Relaxed structures from a DFT study of N on O's site in La2O3 (P-3m1); on the O site with 6 La at a mean 2.73 Å

They can include metastable forms, forms that only their symmetry keeps from distorting, and reference structures, such as a clean host or a free molecule. Many lattices were held, and may come from another functional. Learned potentials proposed many of the starting structures, and made any amorphous part.

A supercell with the defect (48 La, 1 N and 71 O atoms, net moment 1 μB), relaxed in HSE06:
120
Lattice="0 13.6321 0 11.8057 -6.816 0 0 -6.816 -12.254" pbc="T T T"
La 5.909 -7.956 -10.739
La 9.838 -7.945 -10.736
La 0.001 -4.512 -10.728
La 3.931 -4.547 -10.733
La 7.867 -4.549 -10.737
La 9.813 -1.15 -10.729
La 1.968 -1.128 -10.736
La 5.897 -1.14 -10.739
La 0 2.279 -10.73
La 3.939 2.267 -10.737
La 7.876 2.269 -10.734
La 1.993 5.666 -10.729
O 7.876 -9.09 -10.085
O 1.96 -5.683 -10.072
O 5.901 -5.684 -10.087
O 9.839 -5.676 -10.08
O 0 -2.256 -10.075
O 3.93 -2.273 -10.085
O 7.86 -2.28 -10.083
O 1.967 1.14 -10.08
O 5.906 1.132 -10.087
O 9.848 1.133 -10.073
O 3.947 4.536 -10.083
O 0.001 4.553 -10.07
O 5.906 -7.955 -8.302
O 9.837 -7.947 -8.293
O 0 -4.531 -8.282
O 3.936 -4.545 -8.3
O 7.867 -4.547 -8.298
O 1.969 -1.131 -8.292
O 5.9 -1.139 -8.302
O 9.828 -1.14 -8.286
O 0 2.275 -8.291
O 3.939 2.269 -8.298
O 7.871 2.27 -8.301
O 1.978 5.676 -8.286
La 5.901 -5.686 -7.645
La 9.835 -5.676 -7.64
La 0 -2.262 -7.634
La 3.933 -2.273 -7.643
La 7.863 -2.276 -7.638
La 1.97 1.141 -7.64
La 5.905 1.13 -7.645
La 9.839 1.136 -7.645
La 3.943 4.54 -7.638
La 7.873 4.542 -7.643
La 0 4.55 -7.642
La 1.968 7.952 -7.644
O 7.859 -6.816 -6.127
O 1.981 -3.408 -6.127
O 5.903 -3.408 -6.127
O 9.827 -3.408 -6.126
O -0.001 0.001 -6.123
O 3.947 0 -6.128
O 7.859 0 -6.127
O 1.979 3.408 -6.127
O 5.903 3.408 -6.127
O 9.825 3.408 -6.127
O -0.001 6.815 -6.131
O 3.948 6.817 -6.126
La 9.839 -7.952 -4.609
La 3.933 -4.542 -4.612
La 7.863 -4.54 -4.616
La 1.967 -1.136 -4.609
La 5.901 -1.13 -4.609
La 9.835 -1.14 -4.613
La 0 2.266 -4.612
La 3.943 2.277 -4.616
La 7.872 2.274 -4.611
La 1.97 5.675 -4.613
La 5.905 5.687 -4.609
La 0 9.078 -4.62
O 9.828 -5.676 -3.967
O 3.935 -2.27 -3.954
O 7.867 -2.269 -3.956
O 1.978 1.14 -3.968
O 5.906 1.139 -3.952
O 9.837 1.131 -3.961
O 0 4.541 -3.963
O 3.939 4.548 -3.956
O 7.87 4.546 -3.954
O 1.969 7.947 -3.962
O 5.9 7.955 -3.952
O 0 11.346 -3.972
O 7.859 -4.536 -2.172
O 1.959 -1.133 -2.182
O 5.9 -1.132 -2.167
O 9.839 -1.14 -2.175
O 0 2.262 -2.183
O 3.947 2.281 -2.172
O 7.876 2.274 -2.169
O 1.967 5.676 -2.175
O 5.905 5.685 -2.167
O 9.847 5.682 -2.181
O 0 9.071 -2.179
O 3.93 9.09 -2.169
La 9.813 -5.667 -1.526
La 3.93 -2.268 -1.521
La 7.867 -2.267 -1.517
La 1.993 1.15 -1.525
La 5.909 1.14 -1.516
La 9.838 1.128 -1.518
La 0 4.537 -1.524
La 3.939 4.55 -1.517
La 7.875 4.547 -1.521
La 1.968 7.944 -1.518
La 5.897 7.957 -1.516
La 0 11.328 -1.526
O 5.903 -3.408 0
O 9.84 -3.401 0
N 0.005 -0.003 0.001
O 3.939 0 -0.001
O 7.876 0 0
O 1.966 3.415 -0.001
O 5.903 3.409 -0.001
O 9.84 3.4 0.001
O 0 6.815 0
O 3.93 6.816 0
O 7.869 6.816 0
O 1.966 10.216 0.001
